Relaxed structures: P-3m1 Pd3P2S8(0001) on I4/mmm Sr4As2O(001)

3 cells of Pd3P2S8(0001) on 5 of Sr4As2O(001), with [1-210] along [1-10]; the film is strained by −0.3% and −4.1% in the plane and +1.9% along its normal. The learned potential PET-MAD placed the film on the substrate, for up to three pairs of terminations. DFT then relaxed up to 6 Å on each side of the interface, with the rest of the substrate held and the rest of the film rigid, and the same atoms of each slab alone.

The interface (30 As, 15 O, 18 P, 27 Pd, 72 S and 60 Sr atoms), relaxed in r2SCAN+rVV10:
222
Lattice="4.8388 4.8388 0 -14.5165 9.6777 0 0 0 61.44" pbc="T T F"
Sr 0.001 0.007 6.868
Sr -4.838 4.846 6.868
Sr 0.001 4.846 6.868
Sr -9.676 9.684 6.868
Sr -4.838 9.684 6.868
As -2.423 2.415 7.401
As 2.416 2.415 7.401
As -7.262 7.254 7.401
As -2.423 7.254 7.401
As -7.262 12.093 7.401
O -4.839 4.838 9.472
O 0 4.838 9.472
O 4.839 4.838 9.472
O -9.678 9.676 9.472
O -4.839 9.676 9.472
Sr -0.003 2.42 9.6
Sr -2.421 4.838 9.598
Sr 2.418 4.838 9.598
Sr -9.68 7.259 9.6
Sr -4.841 7.259 9.6
Sr -0.003 7.259 9.6
Sr -12.098 9.677 9.598
Sr -7.26 9.677 9.598
Sr -2.421 9.677 9.598
Sr -9.68 12.098 9.6
As -2.419 2.419 11.857
As 2.419 2.419 11.857
As -7.258 7.258 11.857
As -2.419 7.258 11.857
As -7.258 12.097 11.857
Sr 0 0 12.466
Sr -4.839 4.839 12.466
Sr 0 4.839 12.466
Sr -9.678 9.678 12.466
Sr -4.839 9.678 12.466
Sr -2.419 2.419 14.968
Sr 2.419 2.419 14.968
Sr -7.258 7.258 14.968
Sr -2.419 7.258 14.968
Sr -7.258 12.097 14.968
As 0 0 15.578
As -4.839 4.839 15.578
As 0 4.839 15.578
As -9.678 9.678 15.578
As -4.839 9.678 15.578
O -2.419 2.419 17.793
Sr 0 2.419 17.793
O 2.419 2.419 17.793
Sr -7.258 4.839 17.793
Sr -2.419 4.839 17.793
Sr 2.419 4.839 17.793
Sr -9.678 7.258 17.793
O -7.258 7.258 17.793
Sr -4.839 7.258 17.793
O -2.419 7.258 17.793
Sr 0 7.258 17.793
Sr -12.097 9.678 17.793
Sr -7.258 9.678 17.793
Sr -9.678 12.097 17.793
O -7.258 12.097 17.793
As 0 0 20.008
As -4.839 4.839 20.008
As 0 4.839 20.008
As -9.678 9.678 20.008
As -4.839 9.678 20.008
Sr -2.419 2.419 20.617
Sr 2.419 2.419 20.617
Sr -7.258 7.258 20.617
Sr -2.419 7.258 20.617
Sr -7.258 12.097 20.617
Sr 0 0 23.119
Sr -4.839 4.839 23.119
Sr 0 4.839 23.119
Sr -9.678 9.678 23.119
Sr -4.839 9.678 23.119
As -2.419 2.419 23.729
As 2.419 2.419 23.729
As -7.258 7.258 23.729
As -2.419 7.258 23.729
As -7.258 12.097 23.729
Sr -0.007 2.41 25.992
Sr -7.249 4.845 26.008
Sr -2.422 4.835 25.963
Sr 2.411 4.83 26.002
Sr -9.665 7.261 26.003
Sr -4.82 7.259 25.968
Sr -0.015 7.258 25.987
Sr -12.095 9.659 25.981
Sr -7.253 9.694 25.965
Sr -9.682 12.093 25.971
O -4.832 4.838 26.061
O -0.009 4.833 26.096
O -9.675 9.681 26.076
O -4.833 9.68 26.051
O -9.681 14.508 26.094
As -2.437 2.401 28.129
As -7.218 7.292 28.122
As -12.117 12.071 28.123
As -2.418 7.26 28.157
As -7.251 12.095 28.153
Sr -4.77 4.842 28.8
Sr -0.074 4.859 28.767
Sr -4.886 9.629 28.752
Sr -9.668 9.723 28.78
Sr -9.64 14.469 28.767
S -2.289 4.047 30.97
S -8.318 6.289 31.01
S -10.469 12.322 30.974
P -2.24 4.375 32.907
P -8.617 6.061 32.931
P -10.274 12.446 32.919
S -4.018 3.945 33.935
S -1.751 6.195 33.91
S -5.607 10.411 33.906
S -9.825 14.262 33.891
S -0.938 3.14 34.013
S -8.193 7.823 33.996
S -2.538 9.59 34.031
S -8.999 11.173 34.029
S -12.051 11.998 33.962
Pd -2.777 2.544 35.376
Pd 2.882 4.169 35.363
Pd -0.343 4.979 35.359
Pd -3.574 5.78 35.357
Pd -6.786 6.576 35.399
Pd -10.041 7.378 35.378
Pd -4.389 9.002 35.362
Pd -10.825 10.587 35.388
Pd -8.416 13.033 35.359
S 0.242 6.793 36.729
S -6.202 8.411 36.733
S -12.664 10.011 36.727
S -1.541 1.147 36.786
S 1.06 3.74 36.777
S -5.376 5.342 36.797
S -3.155 7.599 36.775
S -9.598 9.186 36.805
S -7.029 11.803 36.784
P 1.52 5.514 37.838
P -4.932 7.127 37.838
P -11.383 8.74 37.838
S -2.202 4.402 38.41
S -8.654 6.015 38.41
S -10.267 12.466 38.41
S 1.503 5.53 39.745
S -4.948 7.143 39.745
S -11.4 8.756 39.745
P -2.223 4.415 40.317
P -8.675 6.028 40.317
P -10.287 12.48 40.317
S -0.945 3.136 41.422
S -4.004 3.955 41.359
S -1.752 6.193 41.358
S -8.204 7.806 41.358
S -2.558 9.588 41.422
S -5.617 10.406 41.359
S -9.01 11.201 41.422
S -12.069 12.019 41.359
S -9.817 14.258 41.358
Pd -2.775 2.547 42.778
Pd 2.88 4.16 42.775
Pd -0.351 4.963 42.775
Pd -3.572 5.773 42.775
Pd -6.802 6.576 42.775
Pd -10.023 7.386 42.775
Pd -4.388 8.999 42.778
Pd -10.84 10.612 42.778
Pd -8.415 13.027 42.775
S 0.234 6.789 44.135
S -6.218 8.402 44.135
S -12.67 10.015 44.135
S -1.54 1.141 44.191
S 1.061 3.734 44.19
S -5.391 5.347 44.19
S -3.153 7.593 44.191
S -9.604 9.206 44.191
S -7.004 11.799 44.19
P 1.52 5.514 45.237
P -4.932 7.127 45.237
P -11.383 8.74 45.237
S -2.202 4.402 45.809
S -8.654 6.015 45.809
S -10.267 12.466 45.809
S 1.503 5.53 47.145
S -4.948 7.143 47.145
S -11.4 8.756 47.145
P -2.223 4.415 47.716
P -8.675 6.028 47.716
P -10.287 12.48 47.716
S -0.944 3.138 48.82
S -4.005 3.953 48.761
S -1.76 6.197 48.758
S -8.211 7.811 48.758
S -2.557 9.589 48.82
S -5.618 10.405 48.761
S -9.009 11.202 48.82
S -12.07 12.017 48.761
S -9.824 14.262 48.758
Pd -2.773 2.549 50.164
Pd 2.871 4.165 50.168
Pd -0.357 4.967 50.16
Pd -3.581 5.777 50.168
Pd -6.809 6.58 50.16
Pd -10.033 7.391 50.168
Pd -4.386 9.001 50.164
Pd -10.838 10.614 50.164
Pd -8.422 13.032 50.16
S 0.233 6.797 51.495
S -6.218 8.41 51.495
S -12.67 10.023 51.495
S -1.553 1.149 51.587
S 1.045 3.742 51.577
S -5.406 5.355 51.577
S -3.166 7.601 51.587
S -9.617 9.214 51.587
S -7.019 11.806 51.577
P 1.498 5.528 52.63
P -4.954 7.141 52.63
P -11.405 8.754 52.63
S 1.443 5.561 54.527
S -5.008 7.174 54.527
S -11.46 8.787 54.527

The strained slab of P-3m1 Pd3P2S8(0001) alone (18 P, 27 Pd and 72 S atoms), relaxed in r2SCAN+rVV10:
117
Lattice="4.8388 4.8388 0 -14.5165 9.6777 0 0 0 38.4" pbc="T T F"
S -2.16 4.349 7.439
S -8.612 5.962 7.439
S -10.225 12.414 7.439
P -2.204 4.394 9.329
P -8.655 6.007 9.329
P -10.268 12.459 9.329
S -3.987 3.939 10.382
S -1.748 6.178 10.381
S -8.2 7.791 10.381
S -5.6 10.391 10.382
S -12.052 12.004 10.382
S -9.813 14.243 10.381
S -0.939 3.131 10.472
S -2.552 9.583 10.472
S -9.003 11.196 10.472
Pd -2.766 2.542 11.81
Pd 2.884 4.147 11.799
Pd -0.349 4.958 11.809
Pd -3.568 5.76 11.799
Pd -6.801 6.571 11.809
Pd -10.02 7.373 11.799
Pd -4.378 8.993 11.81
Pd -10.83 10.606 11.81
Pd -8.414 13.023 11.809
S -1.535 1.131 13.216
S 1.06 3.726 13.215
S -5.391 5.339 13.215
S 0.246 6.785 13.156
S -3.148 7.583 13.216
S -6.206 8.398 13.156
S -9.6 9.196 13.216
S -12.658 10.011 13.156
S -7.004 11.79 13.215
P 1.523 5.507 14.259
P -4.929 7.12 14.259
P -11.38 8.733 14.259
S -2.199 4.394 14.831
S -8.651 6.007 14.831
S -10.264 12.459 14.831
S 1.506 5.522 16.166
S -4.945 7.136 16.166
S -11.397 8.748 16.166
P -2.22 4.407 16.738
P -8.671 6.02 16.738
P -10.284 12.472 16.738
S -0.942 3.129 17.843
S -4.001 3.947 17.78
S -1.749 6.186 17.779
S -8.201 7.799 17.779
S -2.555 9.581 17.843
S -5.614 10.399 17.78
S -9.006 11.194 17.843
S -12.066 12.012 17.78
S -9.813 14.251 17.779
Pd -2.772 2.539 19.198
Pd 2.883 4.152 19.196
Pd -0.347 4.955 19.196
Pd -3.569 5.765 19.196
Pd -6.799 6.568 19.196
Pd -10.02 7.378 19.196
Pd -4.385 8.991 19.198
Pd -10.836 10.604 19.198
Pd -8.412 13.02 19.196
S -1.537 1.133 20.612
S 1.064 3.727 20.611
S -5.388 5.34 20.611
S 0.237 6.782 20.556
S -3.15 7.585 20.612
S -6.215 8.395 20.556
S -9.601 9.198 20.612
S -12.667 10.008 20.556
S -7.001 11.792 20.611
P 1.523 5.507 21.658
P -4.929 7.12 21.658
P -11.38 8.733 21.658
S -2.199 4.394 22.23
S -8.651 6.007 22.23
S -10.264 12.459 22.23
S 1.506 5.522 23.565
S -4.945 7.136 23.565
S -11.397 8.748 23.565
P -2.22 4.407 24.137
P -8.671 6.02 24.137
P -10.284 12.472 24.137
S -0.941 3.13 25.241
S -4.002 3.945 25.182
S -1.756 6.19 25.179
S -8.208 7.803 25.179
S -2.554 9.582 25.241
S -5.615 10.397 25.182
S -9.006 11.195 25.241
S -12.067 12.01 25.182
S -9.821 14.255 25.179
Pd -2.77 2.542 26.584
Pd 2.874 4.157 26.589
Pd -0.354 4.96 26.581
Pd -3.578 5.77 26.589
Pd -6.806 6.573 26.581
Pd -10.03 7.383 26.589
Pd -4.383 8.994 26.584
Pd -10.835 10.607 26.584
Pd -8.419 13.024 26.581
S 0.237 6.79 27.916
S -6.215 8.403 27.916
S -12.667 10.016 27.916
S -1.55 1.141 28.008
S 1.048 3.734 27.998
S -5.403 5.347 27.998
S -3.163 7.593 28.008
S -9.614 9.206 28.008
S -7.016 11.799 27.998
P 1.501 5.52 29.05
P -4.95 7.133 29.05
P -11.402 8.746 29.05
S 1.446 5.554 30.947
S -5.005 7.167 30.947
S -11.457 8.78 30.947
